Relaxed surfaces of AlGaN2 (Pna21)

Miller indices refer to the conventional cell with roughly a = 5.4 Å, b = 6.3 Å, c = 5.1 Å. A slab's termination, or an adsorbate's site, needn't be the most stable one. Unless it was free, the lattice is the bulk crystal's, which may come from another functional.

A (100) slab (8 Al, 8 Ga and 16 N atoms), relaxed in r2SCAN+rVV10:
32
Lattice="5.0838 0 0 0 6.2724 0 0 0 23.0532" pbc="T T F"
N 4.475 5.458 7.018
N 4.408 2.386 7.051
Ga 2.682 5.482 7.25
Al 2.662 2.355 7.262
Ga 5.047 0.793 7.812
Al 5.052 3.913 7.811
N 1.918 0.813 7.922
N 1.856 3.89 7.858
N 4.421 0.752 9.745
N 4.496 3.952 9.686
Al 2.542 0.783 9.761
Ga 2.551 3.92 9.759
N 1.944 2.318 10.65
Ga 5.066 2.35 10.603
N 1.877 5.521 10.593
Al 5.068 5.491 10.592
Ga 2.524 5.486 12.45
N 4.486 5.454 12.404
Al 2.526 2.354 12.462
N 4.419 2.385 12.46
Ga 0.009 0.784 13.295
Al 0 3.919 13.292
N 1.879 3.888 13.308
N 1.954 0.816 13.367
N 4.46 3.949 15.131
Al 2.51 0.776 15.242
N 4.398 0.753 15.195
Ga 2.505 3.93 15.241
Ga 0.14 2.346 15.804
Al 0.12 5.492 15.791
N 1.933 2.322 16.035
N 1.866 5.522 16.003

A (110) slab (12 Al, 12 Ga and 24 N atoms), relaxed in r2SCAN+rVV10 with the first 16 atoms held:
48
Lattice="5.0838 0 0 0 8.3 0 0 0 25.5763" pbc="T T F"
Ga 0.001 1.493 11.087
N 1.958 1.533 11.078
Ga 2.543 8.007 11.416
N 4.5 7.967 11.425
Ga 0.001 4.46 12.112
N 1.958 4.445 12.15
Al 2.541 2.68 12.454
N 4.432 2.668 12.492
N 1.89 7.375 13.136
Al 5.083 7.415 13.129
Al 2.541 5.644 13.481
N 4.432 5.684 13.475
N 1.89 2.091 14.118
Al 5.083 2.079 14.157
Ga 2.543 0.3 14.498
N 4.5 0.314 14.461
N 1.927 6.246 6.972
Ga 0.123 6.078 7.183
N 4.461 4.397 7.336
Ga 2.648 4.623 7.479
N 1.934 0.883 8.063
Ga 0.128 0.822 8.23
Al 2.519 7.461 8.25
N 4.412 7.407 8.342
N 1.877 3.796 9.03
Al 5.077 3.826 8.986
Al 2.525 2.06 9.329
N 4.411 2.113 9.36
N 1.898 6.832 9.997
Al 0.005 6.8 10.065
N 4.501 5.037 10.35
Ga 2.539 5.046 10.398
Ga 5.082 5.046 15.187
N 1.96 5.106 15.191
N 4.508 3.223 15.548
Ga 2.553 3.286 15.505
N 1.933 8.014 16.259
Ga 5.065 8.048 16.27
N 4.42 6.247 16.597
Al 2.533 6.269 16.602
N 1.866 2.633 17.297
Al 5.052 2.627 17.343
Al 2.654 0.98 17.366
N 4.409 0.933 17.575
Al 0.094 5.453 18.084
N 1.857 5.676 18.216
Ga 2.65 4.02 18.386
N 4.459 3.889 18.567

A (010) slab (8 Al, 8 Ga and 16 N atoms), relaxed in r2SCAN+rVV10:
32
Lattice="5.0838 0 0 0 5.4357 0 0 0 24.9858" pbc="T T F"
N 1.857 3.142 7.037
N 4.456 4.967 6.974
Al 0.094 3.335 7.194
Ga 2.644 4.806 7.196
Ga 5.072 0.475 8.522
Al 2.524 2.257 8.519
N 4.417 2.292 8.521
N 1.938 0.478 8.602
N 1.956 3.185 10.098
Ga 5.08 3.184 10.153
Al 2.534 4.983 10.153
N 4.426 5.017 10.171
N 1.881 0.423 11.679
Al 5.075 0.447 11.704
N 4.492 2.238 11.743
Ga 2.535 2.255 11.701
N 4.492 4.956 13.243
N 1.881 3.14 13.307
Al 5.075 3.165 13.281
Ga 2.535 4.972 13.285
Ga 5.08 0.466 14.832
Al 2.534 2.265 14.833
N 4.426 2.299 14.815
N 1.956 0.467 14.888
N 1.938 3.196 16.384
Ga 5.072 3.193 16.464
Al 2.524 4.975 16.467
N 4.417 5.009 16.464
Al 0.094 0.618 17.792
Ga 2.644 2.088 17.79
N 1.857 0.424 17.949
N 4.456 2.249 18.012

A (120) slab (16 Al, 16 Ga and 32 N atoms), relaxed in r2SCAN+rVV10:
64
Lattice="5.0838 0 0 0 12.5512 0 0 0 23.0812" pbc="T T F"
N 1.938 3.179 7.04
N 1.868 12.547 6.996
N 1.934 6.282 7.101
N 1.862 9.372 7.059
Ga 0.145 3.143 7.277
Ga 0.139 6.289 7.283
Al 0.116 9.413 7.271
Al 0.124 12.544 7.264
Ga 2.509 1.558 7.814
Al 2.514 4.718 7.843
Al 2.506 7.856 7.837
Ga 2.5 10.972 7.806
N 4.461 1.534 7.927
N 4.397 7.884 7.887
N 4.456 10.982 7.857
N 4.402 4.712 7.954
N 1.876 1.529 9.746
N 1.884 4.702 9.687
N 1.955 7.888 9.713
Al 5.08 1.567 9.769
Al 0.001 4.701 9.77
Ga 0.012 7.853 9.784
Ga 0.008 10.995 9.781
N 1.948 10.991 9.773
Al 2.521 0.008 10.615
N 4.415 0.042 10.621
Ga 2.522 3.129 10.608
N 4.484 3.134 10.593
Ga 2.527 6.272 10.606
Al 2.526 9.426 10.614
N 4.488 6.24 10.652
N 4.42 9.424 10.679
N 1.946 0.042 12.429
N 1.878 9.409 12.402
Ga 5.069 0.01 12.475
N 1.942 3.147 12.488
Ga 5.064 3.153 12.473
N 1.873 6.24 12.46
Al 5.063 6.274 12.466
Al 5.068 9.407 12.467
Al 2.542 1.581 13.311
Al 2.539 4.715 13.313
N 4.418 4.753 13.335
Ga 2.55 7.838 13.301
N 4.49 7.842 13.308
Ga 2.553 10.981 13.298
N 4.426 1.58 13.394
N 4.497 10.945 13.368
N 1.86 1.57 15.127
Al 5.056 1.564 15.238
N 1.919 4.748 15.154
N 1.914 7.851 15.224
N 1.856 10.949 15.194
Al 5.048 10.977 15.244
Ga 5.051 4.723 15.267
Ga 5.042 7.861 15.275
Ga 2.687 3.139 15.804
Al 2.666 6.289 15.817
Al 2.658 9.42 15.81
Ga 2.681 12.545 15.798
N 4.476 0 15.98
N 4.48 3.103 16.041
N 4.404 9.461 16.022
N 4.41 6.286 16.085

A (210) slab (20 Al, 20 Ga and 40 N atoms), relaxed in r2SCAN+rVV10 with the first 31 atoms held:
80
Lattice="5.0838 0 0 0 13.6719 0 0 0 25.9826" pbc="T T F"
Ga 2.543 1.98 10.699
N 1.89 3.803 10.875
Al 5.083 3.78 10.908
Al 2.541 7.383 11.335
N 4.432 7.423 11.341
N 1.89 9.138 11.525
Al 5.083 9.178 11.531
Al 2.541 12.781 11.958
N 4.432 12.758 11.991
Ga 0.001 0.909 12.167
N 1.958 0.884 12.199
Ga 2.543 4.501 12.569
N 4.5 4.461 12.565
Ga 0.001 6.304 12.791
N 1.958 6.345 12.795
Ga 2.543 9.896 13.193
N 4.5 9.922 13.161
N 1.89 11.72 13.368
Al 5.083 11.697 13.402
Al 2.541 1.628 13.828
N 4.432 1.668 13.834
N 1.89 3.383 14.019
Al 5.083 3.423 14.025
Al 2.541 7.026 14.451
N 4.432 7.003 14.485
Ga 0.001 8.826 14.661
N 1.958 8.801 14.692
Ga 2.543 12.418 15.062
N 4.5 12.378 15.059
Ga 0.001 0.549 15.285
N 1.958 0.589 15.288
N 4.403 10.597 6.988
Al 2.646 10.766 7.17
N 1.914 12.396 7.224
Ga 0.097 12.224 7.361
N 4.462 2.314 7.587
Ga 2.648 2.488 7.783
N 1.922 4.192 7.817
Ga 0.108 3.97 7.968
N 4.479 7.745 8.199
N 1.872 9.531 8.326
Al 5.061 9.479 8.309
Ga 2.676 7.819 8.414
Al 2.529 13.161 8.787
N 4.416 13.185 8.837
N 1.875 1.228 9.011
Al 5.072 1.257 8.986
Al 2.533 4.878 9.428
N 4.42 4.852 9.491
Ga 5.073 6.675 9.63
N 1.937 6.641 9.701
N 4.51 10.211 10.051
Ga 2.553 10.276 10.092
N 1.959 12.112 10.293
Ga 5.081 12.052 10.305
N 4.503 1.996 10.661
Ga 2.538 4.154 15.675
N 4.498 4.153 15.661
Al 0.003 5.923 15.88
N 1.892 5.969 15.875
N 4.411 9.58 16.335
Al 2.528 9.531 16.365
N 1.873 11.287 16.518
Al 5.069 11.325 16.56
N 4.418 1.245 16.997
Al 2.527 1.269 16.994
N 1.943 3.036 17.189
Ga 5.075 3.047 17.206
N 4.475 6.635 17.593
Ga 0.131 8.382 17.559
Ga 2.515 6.714 17.67
N 1.934 8.505 17.759
Ga 2.637 12.237 18.003
N 4.456 12.069 18.137
Al 0.093 0.038 18.177
N 1.858 0.206 18.355
Al 2.636 3.974 18.628
N 4.398 3.814 18.818
Al 0.104 5.417 18.81
N 1.86 5.535 19.022

A (320) slab (28 Al, 28 Ga and 56 N atoms), relaxed in r2SCAN+rVV10 with the first 64 atoms held:
112
Lattice="5.0838 0 0 0 21.732 0 0 0 24.9362" pbc="T T F"
N 4.5 3.13 10.109
Ga 2.543 3.171 10.108
Ga 0.001 4.987 10.122
N 1.958 5.028 10.121
Ga 2.543 8.602 10.109
N 4.5 8.623 10.074
N 1.89 10.433 10.074
Al 5.083 10.414 10.11
Al 2.541 14.042 10.12
N 4.432 14.082 10.121
N 1.89 15.807 10.108
Al 5.083 15.848 10.109
Al 2.541 19.476 10.119
Ga 0.001 21.288 10.121
N 4.432 19.457 10.155
N 1.958 21.267 10.155
N 4.5 16.773 11.643
N 1.89 18.583 11.643
Al 2.541 0.46 11.689
N 4.432 0.501 11.69
N 1.89 2.226 11.677
Al 5.083 2.266 11.678
Al 2.541 5.894 11.688
N 4.432 5.875 11.724
Ga 0.001 7.707 11.689
N 1.958 7.685 11.724
Ga 2.543 11.321 11.676
N 4.5 11.28 11.678
Ga 0.001 13.138 11.691
N 1.958 13.178 11.689
Ga 2.543 16.752 11.678
Al 5.083 18.564 11.679
Ga 2.543 3.17 13.246
N 4.5 3.192 13.212
N 1.89 5.002 13.212
Al 5.083 4.983 13.248
N 1.89 10.376 13.246
Al 5.083 10.417 13.247
N 4.5 19.431 13.246
Ga 2.543 19.471 13.245
Al 2.541 8.611 13.258
N 4.432 8.651 13.259
Al 2.541 14.045 13.257
N 4.432 14.026 13.293
N 1.958 15.836 13.293
Ga 0.001 15.857 13.258
Ga 0.001 21.288 13.259
N 1.958 21.328 13.258
Al 2.541 0.463 14.826
Ga 0.001 2.275 14.827
N 4.5 5.849 14.815
Ga 2.543 5.89 14.814
Ga 0.001 7.706 14.828
N 1.958 7.747 14.827
Ga 2.543 11.321 14.815
N 4.5 11.342 14.781
Al 5.083 13.133 14.816
N 1.89 13.152 14.781
Al 2.541 16.761 14.827
N 4.432 16.802 14.828
N 1.89 18.526 14.814
Al 5.083 18.567 14.816
N 4.432 0.444 14.862
N 1.958 2.254 14.862
N 4.403 3.154 7.023
N 1.922 4.977 7.026
N 4.406 19.507 6.974
N 1.86 21.24 6.977
Al 2.641 3.35 7.192
Ga 0.114 4.811 7.171
Al 2.65 19.648 7.165
Al 0.097 21.104 7.179
Ga 2.535 0.459 8.489
N 4.487 0.479 8.493
N 1.88 2.273 8.489
Al 5.074 2.255 8.493
Al 2.515 5.977 8.475
N 4.415 5.969 8.499
Ga 5.06 18.495 8.46
N 1.939 18.572 8.51
N 1.89 7.687 8.584
N 4.419 11.296 8.615
N 1.936 13.126 8.623
N 4.494 16.703 8.592
Al 0.133 7.603 8.745
Ga 2.689 16.842 8.746
Al 2.652 11.487 8.76
Ga 0.117 12.967 8.758
Ga 0.147 10.333 16.2
Ga 2.666 14.202 16.19
Ga 0.121 15.698 16.199
Ga 2.687 19.567 16.174
N 4.493 19.479 16.299
Al 2.531 3.191 16.438
N 4.416 3.226 16.411
N 1.873 4.94 16.396
Al 5.069 4.978 16.434
N 1.953 10.426 16.374
N 4.48 13.998 16.35
N 1.936 15.895 16.359
N 1.874 21.27 16.391
N 4.415 8.643 16.484
Al 2.518 8.687 16.475
Al 5.062 21.208 16.455
Ga 2.637 6.071 17.747
Ga 2.665 0.628 17.778
Ga 0.107 2.107 17.766
Al 0.103 7.544 17.77
N 4.469 0.417 17.948
N 1.918 2.305 17.947
N 4.454 5.919 17.899
N 1.861 7.732 17.922

A (110) slab (24 Al, 24 Ga and 48 N atoms), relaxed in r2SCAN+rVV10:
96
Lattice="5.0838 0 0 0 16.6001 0 0 0 26.6106" pbc="T T F"
N 1.922 14.543 6.961
Ga 0.119 14.37 7.18
N 4.454 12.692 7.337
Ga 2.643 12.924 7.477
N 1.931 0.872 8.065
N 1.91 9.17 8.055
Ga 0.133 0.807 8.24
Ga 0.093 9.044 8.235
Al 2.514 15.754 8.244
N 4.407 15.699 8.34
N 4.395 7.375 8.388
Al 2.63 7.594 8.514
N 1.869 12.095 9.025
Al 5.068 12.108 8.986
N 1.865 3.819 9.052
Al 2.507 2.118 9.277
N 4.401 2.128 9.332
Al 0.112 3.784 9.267
Al 2.52 10.369 9.324
N 4.409 10.4 9.362
N 1.873 6.811 10.009
Al 5.067 6.789 10.009
N 1.889 15.115 9.985
Al 5.081 15.082 10.056
Ga 2.521 5.012 10.346
N 4.472 5.046 10.371
Ga 2.532 13.336 10.404
N 4.494 13.323 10.355
Ga 0.011 1.477 11.117
N 1.959 1.535 11.064
N 1.952 9.834 11.077
Ga 5.078 9.782 11.108
N 4.496 7.947 11.419
Ga 2.538 8.004 11.42
Ga 2.524 16.307 11.381
N 4.492 16.257 11.405
Ga 0.004 4.467 12.144
Ga 5.075 12.752 12.123
N 1.952 4.454 12.159
N 1.949 12.741 12.162
Al 2.53 2.685 12.435
Al 2.535 10.976 12.45
N 4.425 2.668 12.486
N 4.424 10.961 12.501
N 1.88 7.372 13.128
Al 5.075 7.415 13.127
N 1.883 15.677 13.125
Al 5.076 15.709 13.125
Al 2.533 5.644 13.483
N 4.422 5.688 13.482
Al 2.534 13.951 13.486
N 4.425 13.982 13.486
N 1.882 2.098 14.11
N 1.883 10.391 14.125
Al 5.076 2.084 14.161
Al 5.072 10.375 14.176
N 4.491 0.318 14.448
Ga 2.533 0.307 14.488
Ga 2.546 8.592 14.466
N 4.494 8.606 14.451
N 1.954 5.112 15.191
Ga 5.08 5.055 15.191
N 1.95 13.402 15.205
Ga 5.066 13.352 15.23
N 4.494 3.225 15.533
Ga 2.536 3.278 15.503
N 4.5 11.524 15.547
Ga 2.553 11.582 15.493
N 1.93 8.014 16.239
Ga 5.074 16.324 16.206
Ga 5.063 8.047 16.265
N 1.952 16.336 16.256
N 4.415 6.249 16.602
Al 2.525 6.27 16.602
N 4.431 14.544 16.626
Al 2.539 14.577 16.554
N 1.867 2.659 17.249
Al 5.062 2.691 17.287
Al 2.654 9.276 17.344
N 1.859 10.931 17.278
Al 5.049 10.941 17.334
Al 2.526 0.951 17.624
N 4.411 0.965 17.585
N 4.407 9.24 17.559
Al 0.088 5.465 18.096
N 1.853 5.685 18.223
N 1.865 13.961 18.27
Ga 2.634 4.015 18.375
Ga 2.675 12.253 18.37
Al 5.056 13.905 18.367
N 4.473 12.188 18.546
N 4.452 3.889 18.556
Ga 0.101 0.136 19.134
N 1.912 0.367 19.273
Ga 2.661 15.29 19.431
N 4.464 15.116 19.649

A (210) slab (40 Al, 40 Ga and 80 N atoms), relaxed in r2SCAN+rVV10:
160
Lattice="5.0838 0 0 0 27.3438 0 0 0 26.6056" pbc="T T F"
N 4.397 24.701 6.926
Al 2.641 24.818 7.14
N 1.851 26.422 7.137
Al 0.089 26.263 7.324
N 4.396 2.702 7.609
N 4.401 16.347 7.615
Al 2.632 2.874 7.798
N 1.909 4.513 7.843
Al 2.644 16.515 7.798
N 1.912 18.147 7.854
Ga 0.092 4.337 7.977
Ga 0.094 17.976 7.992
N 4.456 8.087 8.233
N 4.473 21.724 8.22
Ga 5.053 23.515 8.272
Ga 2.643 8.262 8.436
Ga 2.67 21.849 8.423
N 1.929 23.595 8.353
N 1.917 9.966 8.475
Ga 0.103 9.74 8.629
Ga 2.527 27.2 8.743
N 4.48 27.207 8.759
N 4.475 13.492 8.856
Al 5.058 15.227 8.935
Al 5.066 1.631 8.961
N 1.874 1.659 8.97
N 1.869 15.281 8.953
Ga 2.671 13.569 9.077
Al 2.52 5.263 9.419
Al 2.529 18.91 9.417
N 4.409 5.282 9.464
N 4.416 18.939 9.468
Al 5.066 7.026 9.629
Al 5.071 20.693 9.61
N 1.868 7.001 9.662
N 1.87 20.652 9.652
Al 2.529 10.643 10.089
Al 2.536 24.316 10.062
N 4.425 24.272 10.061
N 4.414 10.608 10.157
Ga 5.07 12.427 10.292
N 1.948 26.086 10.284
Ga 5.072 26.087 10.272
N 1.933 12.401 10.373
N 4.496 2.305 10.666
Ga 2.537 2.359 10.693
Ga 2.548 16.03 10.716
N 4.505 15.964 10.672
Ga 5.077 4.149 10.93
N 1.952 4.208 10.918
Ga 5.078 17.805 10.931
N 1.955 17.866 10.919
N 4.495 7.758 11.309
Ga 2.544 21.404 11.343
N 4.496 21.418 11.285
Ga 2.535 7.748 11.36
N 1.882 23.23 11.449
N 1.884 9.577 11.534
Al 5.069 23.207 11.469
Al 5.074 9.535 11.579
Al 2.532 26.819 11.916
N 4.421 26.858 11.93
Al 2.539 13.132 12.02
N 4.425 13.166 12.009
N 1.882 1.23 12.124
Al 5.075 1.266 12.123
N 1.886 14.895 12.144
Al 5.073 14.926 12.14
N 4.423 4.843 12.619
Al 2.533 4.871 12.578
Al 2.539 18.538 12.579
N 4.428 18.512 12.617
N 1.949 6.643 12.843
Ga 5.076 6.666 12.803
N 1.953 20.31 12.827
Ga 5.08 20.337 12.782
N 4.49 23.888 13.136
N 4.489 10.213 13.232
Ga 2.533 10.258 13.23
Ga 2.533 23.932 13.151
Ga 5.075 25.731 13.375
N 1.947 25.776 13.374
N 1.948 12.1 13.469
Ga 5.075 12.056 13.454
Ga 2.534 1.979 13.802
N 4.491 2.002 13.763
Ga 2.538 15.652 13.823
N 4.495 15.678 13.778
N 1.882 3.802 13.987
Al 5.075 3.774 14.027
N 1.886 17.476 13.989
Al 5.081 17.45 14.027
Al 2.533 7.378 14.482
N 4.423 7.415 14.481
Al 2.531 21.062 14.466
N 4.428 21.093 14.462
N 1.883 22.822 14.597
Al 5.081 22.856 14.586
N 1.88 9.131 14.675
Al 5.074 9.17 14.69
Al 2.532 26.453 15.027
Al 2.527 12.782 15.137
N 4.426 26.412 15.071
Ga 5.077 0.897 15.246
N 4.423 12.758 15.157
N 1.953 0.887 15.297
Ga 0.002 14.585 15.262
N 1.954 14.571 15.32
N 4.494 4.437 15.688
Ga 2.535 4.496 15.675
N 4.497 18.122 15.686
Ga 2.536 18.184 15.675
N 1.954 6.34 15.939
Ga 5.079 6.286 15.913
Ga 0.007 19.959 15.89
N 1.963 20.024 15.933
N 4.475 23.588 16.232
Ga 2.53 9.901 16.334
N 4.49 9.903 16.321
Ga 2.528 23.561 16.313
N 1.872 25.381 16.448
N 1.883 11.716 16.544
Al 5.078 11.673 16.544
Al 5.071 25.345 16.516
N 4.41 1.643 16.943
Al 2.524 1.618 16.976
Al 2.529 15.295 16.996
N 4.412 15.336 16.954
N 1.867 3.363 17.141
N 1.874 17.049 17.138
Al 5.062 3.381 17.187
Al 5.071 17.079 17.189
Ga 0.129 22.42 17.528
Al 2.524 7.014 17.644
N 4.416 6.986 17.635
N 4.411 20.708 17.652
Al 2.516 20.762 17.67
N 1.933 22.497 17.749
N 1.938 8.781 17.846
Ga 5.069 8.788 17.862
Ga 2.645 26.249 17.977
N 4.459 26.022 18.131
Ga 0.101 0.382 18.17
Ga 0.128 14.14 18.182
N 4.471 12.393 18.253
Ga 2.511 12.473 18.334
N 1.914 0.558 18.372
N 1.931 14.265 18.386
Ga 2.634 4.308 18.629
Ga 2.635 18.012 18.614
N 4.451 4.132 18.762
Al 0.09 5.77 18.808
N 4.454 17.842 18.751
Al 0.102 19.473 18.808
N 1.854 5.943 18.997
N 1.86 19.641 18.991
Al 2.631 9.726 19.282
N 4.393 9.566 19.469
Al 0.099 11.17 19.466
N 1.855 11.287 19.679
